Relaxed structures from a DFT study of an N vacancy in a stack of orthorhombic Hf0.5Zr0.5O2 between TiN(111) electrodes

They can include metastable forms and reference structures, such as a clean host or a free molecule. Learned potentials proposed many of the starting structures, and made any amorphous part.

A periodic cell (Hf36N59O144Ti80Zr36, net moment 1.1 μB), relaxed in r2SCAN:
355
Lattice="15.1531 0 0 0 10.5307 0 -2.4378 1.1262 24.9902" pbc="T T T"
Ti 11.783 0.092 -0.001
Ti 8.749 0.162 0
Ti 1.096 2.758 0.042
Ti 4.074 2.849 0.022
Ti 10.157 2.776 0.02
Ti 1.093 8.033 0.038
Ti 4.098 8.119 0.014
Ti 10.233 8.1 0.001
Ti 2.665 0.179 0.084
Ti 2.655 5.44 0.075
N 7.181 1.09 1.049
N 10.216 6.303 0.996
N 1.106 1.031 1.149
N 10.251 1.024 1.082
N 4.152 1.087 1.129
N 13.252 1.061 1.096
N 2.597 3.68 1.142
N 5.641 3.729 1.076
N 8.689 3.702 1.056
N 11.723 3.672 1.062
N 14.738 3.676 1.102
N 1.111 6.295 1.143
N 4.142 6.346 1.123
N 13.24 6.306 1.067
N 7.164 6.354 1.059
N 2.6 8.946 1.147
N 8.687 8.948 1.069
N 11.744 8.924 1.095
N 14.754 8.942 1.129
N 5.649 8.986 1.097
Ti 8.682 7.19 2.233
Ti 8.695 1.936 2.281
Ti 11.718 1.938 2.285
Ti 14.738 1.927 2.332
Ti 2.619 1.952 2.341
Ti 5.649 1.956 2.269
Ti 1.116 4.556 2.328
Ti 4.138 4.577 2.324
Ti 7.185 4.571 2.258
Ti 10.211 4.59 2.26
Ti 13.239 4.555 2.274
Ti 2.618 7.211 2.338
Ti 5.653 7.227 2.264
Ti 11.736 7.195 2.272
Ti 14.745 7.181 2.326
Ti 1.099 9.83 2.332
Ti 4.153 9.845 2.324
Ti 7.173 9.837 2.252
Ti 10.212 9.842 2.304
Ti 13.248 9.812 2.287
N 5.662 0.201 3.517
N 8.702 0.183 3.504
N 11.73 0.179 3.533
N 7.17 2.813 3.495
N 10.213 2.824 3.522
N 8.705 5.443 3.48
N 11.715 5.437 3.514
N 5.663 5.46 3.512
N 7.188 8.08 3.497
N 10.218 8.077 3.502
N 13.232 8.071 3.546
N 2.618 0.175 3.572
N 14.741 0.182 3.572
N 1.101 2.81 3.58
N 4.134 2.813 3.558
N 13.23 2.817 3.552
N 2.621 5.437 3.576
N 14.739 5.441 3.56
N 1.102 8.075 3.576
N 4.138 8.073 3.552
Ti 7.202 1.035 4.721
Ti 8.654 3.656 4.663
Ti 11.763 3.664 4.718
Ti 7.213 6.301 4.71
Ti 10.19 6.377 4.692
Ti 8.71 8.953 4.711
Ti 4.132 1.048 4.792
Ti 13.206 1.038 4.815
Ti 1.121 1.051 4.839
Ti 10.218 1.093 4.766
Ti -0.419 3.706 4.794
Ti 2.633 3.696 4.828
Ti 5.656 3.675 4.753
Ti 1.128 6.319 4.836
Ti 4.14 6.306 4.803
Ti 13.185 6.292 4.794
Ti 5.672 8.945 4.755
Ti -0.413 8.963 4.793
Ti 2.641 8.957 4.824
Ti 11.716 8.955 4.788
N 5.712 1.945 5.941
N 8.708 1.9 5.926
N 7.218 4.574 5.875
N 5.682 7.2 5.929
N 8.697 7.183 5.913
N 10.195 9.81 5.938
N 7.185 9.857 5.907
N -0.441 1.941 6.008
N 2.644 1.904 6.017
N 11.704 1.978 5.977
N 4.171 4.544 6.001
N 1.105 4.573 6.007
N 13.161 4.608 6.005
N -0.433 7.199 5.99
N 2.641 7.167 6.002
N 11.725 7.233 5.956
N 1.098 9.837 6.005
N 4.169 9.814 5.959
N 13.173 9.865 6.006
Ti 7.264 2.876 7.011
Ti 5.769 5.422 7
Ti 7.209 8.094 6.989
Ti 5.648 10.742 7.026
Ti 8.689 10.672 7.049
Ti 1.09 2.822 7.144
Ti 4.225 2.79 7.146
Ti 13.218 2.899 7.104
Ti 8.764 5.346 7.07
Ti -0.461 5.438 7.113
Ti 11.679 5.587 7.139
Ti 10.203 7.999 7.095
Ti 1.093 8.088 7.143
Ti 4.208 8.096 7.114
Ti 13.265 8.15 7.098
Ti -0.479 10.704 7.128
Ti 11.614 10.777 7.103
Ti 10.193 2.666 7.198
Ti 2.663 5.378 7.179
Ti 2.684 10.629 7.173
O 7.199 6.335 8.143
O 5.83 9.008 8.129
O 5.855 3.683 8.184
O 1.208 1.121 8.349
O -0.553 3.534 8.434
O 1.167 6.403 8.36
O -0.566 8.794 8.429
O 4.25 0.938 8.486
O 9.942 0.987 8.479
O 8.688 3.609 8.46
O 9.968 6.316 8.502
O 8.715 8.819 8.451
Zr 2.682 2.273 9.546
Zr 10.481 4.479 9.527
Zr 0.736 4.736 9.578
Zr 2.625 7.555 9.572
Zr 10.452 9.742 9.581
Zr 0.72 9.995 9.575
Zr 8.097 1.861 9.727
Zr 13.1 1.734 9.834
Zr 4.943 4.428 9.839
Zr 13.082 6.973 9.825
Zr 8.118 7.095 9.771
Zr 4.848 9.658 9.787
O 6.666 0.594 10.617
O 6.64 3.172 10.724
O 11.73 3.185 10.716
O 6.659 5.837 10.693
O 6.617 8.437 10.7
O 11.706 8.442 10.695
O 11.707 0.548 10.814
O 11.702 5.808 10.834
O 1.784 0.729 11.003
O 1.38 3.279 10.974
O -0.815 5.544 11.039
O 1.767 5.991 11.031
O 1.319 8.562 11.021
O 9.174 5.769 11.088
O -0.812 10.808 11.073
O 9.181 11.027 11.078
O 4.012 2.913 11.153
O 9.189 3.115 11.152
O 3.957 8.167 11.246
O 9.175 8.376 11.175
O -1.114 2.801 11.436
O 13.993 8.039 11.466
O 4.389 5.43 11.637
O 4.384 10.704 11.592
Hf 7.738 9.745 11.933
Hf 5.535 1.801 12.003
Hf 10.57 1.838 12.047
Hf 12.901 4.404 12.041
Hf 7.757 4.469 11.965
Hf 5.517 7.081 12.016
Hf 12.897 9.67 12.044
Hf 10.578 7.095 12.068
Hf 0.482 1.792 12.2
Hf 2.706 4.45 12.17
Hf 0.465 7.065 12.217
Hf 2.706 9.707 12.159
O 6.894 0.666 13.239
O 11.899 0.614 13.313
O 6.462 3.298 13.26
O 11.518 3.259 13.294
O 6.897 5.934 13.266
O 11.904 5.88 13.32
O 11.513 8.527 13.29
O 6.458 8.572 13.252
O 1.433 3.167 13.467
O 1.769 5.796 13.499
O 1.429 8.43 13.491
O 1.767 11.067 13.488
O 9.526 1.362 13.797
O 8.852 3.996 13.76
O 9.529 6.622 13.806
O 8.842 9.267 13.753
O -0.607 1.279 13.918
O 4.532 1.407 13.905
O -1.253 3.968 13.866
O 3.778 3.953 13.929
O -0.609 6.541 13.933
O 4.537 6.68 13.932
O -1.257 9.237 13.87
O 3.772 9.23 13.942
Zr 7.837 2.242 14.564
Zr 12.894 2.2 14.622
Zr 10.512 4.836 14.601
Zr 5.461 4.869 14.558
Zr 7.832 7.511 14.559
Zr 12.893 7.474 14.625
Zr 5.454 10.132 14.555
Zr 10.498 10.107 14.592
Zr 2.838 2.168 14.726
Zr 2.835 7.438 14.734
Zr 0.394 4.792 14.759
Zr 0.399 10.06 14.753
O 6.484 3.489 15.845
O 6.478 8.752 15.845
O 6.865 0.844 15.851
O 11.88 0.847 15.899
O 11.524 3.477 15.881
O 6.873 6.106 15.858
O 11.883 6.112 15.895
O 11.52 8.745 15.874
O 1.767 0.858 16.009
O 1.434 3.48 16.032
O 1.767 6.125 16.018
O 1.428 8.749 16.042
O 8.878 2.819 16.344
O 8.873 8.085 16.34
O -1.225 2.803 16.409
O 4.445 5.43 16.362
O 9.503 5.429 16.385
O -1.231 8.066 16.415
O 4.444 10.699 16.362
O 9.492 10.704 16.378
O 3.828 2.809 16.453
O -0.62 5.437 16.496
O 3.825 8.078 16.46
O -0.624 10.704 16.49
Hf 5.507 1.893 17.102
Hf 10.516 1.898 17.141
Hf 7.831 4.521 17.129
Hf 5.505 7.157 17.097
Hf 10.517 7.168 17.128
Hf 7.824 9.793 17.124
Hf 2.807 4.541 17.218
Hf 12.863 4.518 17.172
Hf 2.808 9.805 17.219
Hf 12.858 9.786 17.171
Hf 0.421 1.894 17.26
Hf 0.42 7.162 17.268
O 6.503 3.235 18.402
O 11.507 3.265 18.439
O 6.832 5.879 18.428
O 11.86 5.897 18.445
O 6.488 8.506 18.416
O 11.505 8.525 18.432
O 6.829 11.145 18.439
O 1.747 5.817 18.526
O 1.748 11.087 18.517
O 11.853 11.157 18.456
O 1.438 3.19 18.589
O 1.442 8.456 18.594
O 4.442 1.35 18.791
O 4.438 6.617 18.775
O 9.474 1.388 18.884
O -1.263 3.983 18.918
O 3.828 3.961 18.922
O 8.836 3.997 18.925
O 9.475 6.637 18.868
O 3.826 9.234 18.932
O -1.264 9.251 18.916
O 8.836 9.267 18.888
O -0.623 1.349 19.006
O -0.62 6.615 19.013
Zr 7.834 2.228 19.74
Zr 12.866 2.244 19.725
Zr 5.453 4.871 19.665
Zr 10.48 4.892 19.697
Zr 7.837 7.479 19.702
Zr 12.86 7.513 19.719
Zr 5.441 10.149 19.685
Zr 10.465 10.148 19.709
Zr 2.878 2.165 19.773
Zr 0.382 4.813 19.793
Zr 2.892 7.428 19.777
Zr 0.385 10.079 19.785
O 1.698 0.954 21.037
O 6.429 3.55 20.996
O 11.411 3.545 21.061
O 4.198 5.777 21.11
O 1.705 6.218 21.055
O 6.765 6.152 21.095
O 11.879 6.175 21.064
O 6.422 8.79 21.061
O 11.438 8.818 21.054
O 4.183 11.039 21.133
O 6.735 11.431 21.101
O 11.899 11.444 21.091
O 1.406 3.594 21.242
O 1.395 8.856 21.242
O 8.917 8.205 21.333
O -1.265 2.974 21.411
O 3.866 3.091 21.426
O 9.399 5.622 21.38
O -1.258 8.237 21.409
O 3.856 8.34 21.436
O 9.414 10.912 21.366
O 8.841 2.928 21.475
O -0.718 5.523 21.49
O -0.703 10.789 21.488
Hf 7.887 9.804 22.123
Hf 0.282 1.939 22.178
Hf 5.331 2.004 22.216
Hf 7.871 4.619 22.168
Hf 2.848 4.742 22.232
Hf 0.273 7.191 22.19
Hf 5.347 7.23 22.214
Hf 2.826 9.97 22.219
Hf 10.483 2.012 22.266
Hf 12.79 4.64 22.277
Hf 10.467 7.261 22.273
Hf 12.814 9.889 22.257
O 12.205 3.041 23.627
O 4.603 5.686 23.609
O 11.08 5.657 23.591
O 12.222 8.311 23.624
O 10.967 10.954 23.63
O 4.747 11.072 23.65
O 6.352 3.063 23.658
O 1.63 5.756 23.668
O 1.624 11.038 23.652
O 7.77 11.006 23.77
O 0.203 3.06 23.853
O 0.217 8.335 23.855
Ti 10.789 3.931 24.922
Ti 4.723 4.017 24.917
Ti 9.312 6.515 24.915
Ti 6.197 6.588 24.919
Ti 10.844 9.214 24.937
Ti 4.685 9.293 24.916
Ti 3.205 1.304 24.976
Ti 12.335 1.296 24.961
Ti 3.223 6.598 24.964
Ti 12.346 6.572 24.954
